Relaxed structures: P-6m2 LiPd(0001) on R3m Sb2TeSe2(0001)

9 cells of LiPd(0001) on 4 of Sb2TeSe2(0001), with [2-1-10] along [1-210]; the film is strained by −0.7% and −0.7% in the plane and +0.4% along its normal. The learned potential PET-MAD placed the film on the substrate, for up to three pairs of terminations. DFT then relaxed up to 6 Å on each side of the interface, with the rest of the substrate held and the rest of the film rigid, and the same atoms of each slab alone.

The interface (27 Li, 27 Pd, 24 Sb, 24 Se and 12 Te atoms), relaxed in r2SCAN+rVV10:
114
Lattice="8.227 0 0 -4.1135 7.1247 0 0 0 53.76" pbc="T T F"
Se 0.005 2.375 7.273
Se 4.119 2.375 7.273
Se -2.052 5.937 7.273
Se 2.062 5.937 7.273
Sb 0.002 -0.001 8.769
Sb 4.116 -0.001 8.769
Sb -2.054 3.562 8.769
Sb 2.059 3.562 8.769
Se 2.062 1.19 10.6
Se 6.176 1.19 10.6
Se 0.006 4.752 10.6
Se 4.119 4.752 10.6
Sb 0 2.375 12.448
Sb 4.113 2.375 12.448
Sb -2.057 5.937 12.448
Sb 2.057 5.937 12.448
Te 0 0 14.218
Te 4.114 0 14.218
Te -2.057 3.562 14.218
Te 2.057 3.562 14.218
Se 2.057 1.188 17.206
Se 6.17 1.188 17.206
Se 0 4.75 17.206
Se 4.114 4.75 17.206
Sb 0 2.375 18.713
Sb 4.113 2.375 18.713
Sb -2.057 5.937 18.713
Sb 2.057 5.937 18.713
Se 0 0 20.52
Se 4.114 0 20.52
Se -2.057 3.562 20.52
Se 2.057 3.562 20.52
Sb 2.057 1.188 22.367
Sb 6.17 1.188 22.367
Sb 0 4.75 22.367
Sb 4.114 4.75 22.367
Te 0 2.375 24.137
Te 4.113 2.375 24.137
Te -2.057 5.937 24.137
Te 2.057 5.937 24.137
Se 0 0 27.125
Se 4.114 0 27.125
Se -2.057 3.562 27.125
Se 2.057 3.562 27.125
Sb 2.057 1.188 28.632
Sb 6.17 1.188 28.632
Sb 0 4.75 28.632
Sb 4.114 4.75 28.632
Se 0.008 2.379 30.533
Se 2.058 5.936 30.511
Se 4.109 2.372 30.573
Se -2.057 5.939 30.598
Sb 4.109 0.01 32.224
Sb 2.012 3.609 32.218
Sb 8.156 0.033 32.26
Sb 6.123 3.58 32.306
Te 2.009 1.23 34.081
Te -0.056 4.802 34.228
Te 4.04 4.804 34.212
Te 6.101 1.205 34.3
Li 1.989 4.262 36.213
Li -2.131 6.577 36.227
Li 0.535 1.925 36.283
Li 3.414 1.917 36.324
Li 0.62 6.668 36.279
Li 3.348 6.667 36.271
Li 4.756 4.249 36.613
Li -0.785 4.258 36.623
Li 6.092 1.925 36.712
Pd 2.025 1.077 38.316
Pd 2.028 5.827 38.341
Pd 7.534 1.068 38.437
Pd 0.678 3.449 38.399
Pd 3.381 3.441 38.413
Pd -0.709 5.856 38.428
Pd 4.778 5.857 38.404
Pd 4.749 1.06 38.472
Pd 6.15 3.464 38.572
Li 0.588 1.92 40.486
Li 3.324 1.909 40.493
Li 6.071 1.893 40.542
Li -0.759 4.306 40.534
Li 1.961 4.301 40.486
Li 4.684 4.301 40.517
Li 0.605 6.649 40.513
Li -2.151 6.671 40.484
Li 3.319 6.655 40.489
Pd 2.007 1.096 42.557
Pd 4.749 1.096 42.557
Pd 7.492 1.096 42.557
Pd 0.636 3.471 42.557
Pd 3.378 3.471 42.557
Pd 6.121 3.471 42.557
Pd -0.735 5.846 42.557
Pd 2.007 5.846 42.557
Pd 4.749 5.846 42.557
Li 0.631 1.878 44.648
Li 3.373 1.878 44.648
Li 6.115 1.878 44.648
Li -0.74 4.253 44.648
Li 2.002 4.253 44.648
Li 4.744 4.253 44.648
Li -2.111 6.628 44.648
Li 0.631 6.628 44.648
Li 3.373 6.628 44.648
Pd 2.004 1.089 46.632
Pd 4.747 1.089 46.632
Pd 7.489 1.089 46.632
Pd 0.633 3.464 46.632
Pd 3.376 3.464 46.632
Pd 6.118 3.464 46.632
Pd -0.738 5.839 46.632
Pd 2.004 5.839 46.632
Pd 4.747 5.839 46.632

The strained slab of P-6m2 LiPd(0001) alone (27 Li and 27 Pd atoms), relaxed in r2SCAN+rVV10:
54
Lattice="8.227 0 0 -4.1135 7.1247 0 0 0 24" pbc="T T F"
Li 0.641 1.892 6.805
Li 3.384 1.892 6.805
Li 6.126 1.891 6.806
Li -0.73 4.266 6.805
Li 2.012 4.266 6.805
Li 4.755 4.266 6.805
Li -2.101 6.641 6.805
Li 0.641 6.641 6.805
Li 3.384 6.641 6.805
Pd 2.017 1.098 8.795
Pd 4.759 1.098 8.795
Pd 7.501 1.098 8.795
Pd 0.645 3.473 8.795
Pd 3.388 3.473 8.795
Pd 6.13 3.473 8.795
Pd -0.726 5.848 8.795
Pd 2.017 5.848 8.795
Pd 4.759 5.848 8.795
Li 0.604 1.915 10.898
Li 3.346 1.915 10.898
Li 6.088 1.914 10.898
Li -0.768 4.289 10.898
Li 1.975 4.289 10.898
Li 4.717 4.289 10.898
Li -2.139 6.664 10.898
Li 0.604 6.664 10.898
Li 3.346 6.664 10.898
Pd 1.996 1.112 12.964
Pd 4.738 1.112 12.964
Pd 7.48 1.112 12.964
Pd 0.625 3.487 12.964
Pd 3.367 3.487 12.964
Pd 6.109 3.487 12.964
Pd -0.747 5.862 12.964
Pd 1.996 5.862 12.964
Pd 4.738 5.862 12.964
Li 0.619 1.894 15.055
Li 3.362 1.894 15.055
Li 6.104 1.894 15.055
Li -0.752 4.269 15.055
Li 1.991 4.269 15.055
Li 4.733 4.269 15.055
Li -2.123 6.644 15.055
Li 0.619 6.644 15.055
Li 3.362 6.644 15.055
Pd 1.993 1.105 17.038
Pd 4.736 1.105 17.038
Pd 7.478 1.105 17.038
Pd 0.622 3.48 17.038
Pd 3.364 3.48 17.038
Pd 6.107 3.48 17.038
Pd -0.749 5.855 17.038
Pd 1.993 5.855 17.038
Pd 4.736 5.855 17.038

The strained slab of P-6m2 LiPd(0001) alone (27 Li and 27 Pd atoms), relaxed in r2SCAN+rVV10:
54
Lattice="8.227 0 0 -4.1135 7.1247 0 0 0 24" pbc="T T F"
Pd 2.093 0.465 6.863
Pd 4.835 0.465 6.863
Pd 7.578 0.465 6.863
Pd 0.722 2.84 6.863
Pd 3.464 2.84 6.863
Pd 6.206 2.84 6.863
Pd -0.65 5.215 6.863
Pd 2.093 5.215 6.863
Pd 4.835 5.215 6.863
Li -0.651 2.048 8.835
Li 2.091 2.048 8.835
Li 4.834 2.048 8.835
Li -2.022 4.423 8.835
Li 0.72 4.423 8.835
Li 3.463 4.423 8.835
Li -3.393 6.798 8.835
Li -0.651 6.798 8.835
Li 2.091 6.798 8.835
Pd 2.078 0.472 11.001
Pd 4.82 0.472 11.001
Pd 7.562 0.472 11.001
Pd 0.707 2.847 11.001
Pd 3.449 2.847 11.001
Pd 6.191 2.847 11.001
Pd -0.665 5.222 11.001
Pd 2.078 5.222 11.001
Pd 4.82 5.222 11.001
Li -0.652 2.047 13.064
Li 2.091 2.047 13.064
Li 4.833 2.047 13.064
Li -2.023 4.421 13.064
Li 0.72 4.421 13.064
Li 3.462 4.421 13.064
Li -3.394 6.796 13.064
Li -0.652 6.796 13.064
Li 2.091 6.796 13.064
Pd 2.094 0.458 15.124
Pd 4.836 0.458 15.124
Pd 7.578 0.458 15.124
Pd 0.723 2.832 15.124
Pd 3.465 2.832 15.124
Pd 6.207 2.832 15.124
Pd -0.649 5.207 15.124
Pd 2.094 5.207 15.124
Pd 4.836 5.207 15.124
Li -0.648 2.041 17.042
Li 2.095 2.041 17.042
Li 4.837 2.041 17.042
Li -2.019 4.416 17.042
Li 0.723 4.416 17.042
Li 3.466 4.416 17.042
Li -3.39 6.791 17.042
Li -0.648 6.791 17.042
Li 2.095 6.791 17.042
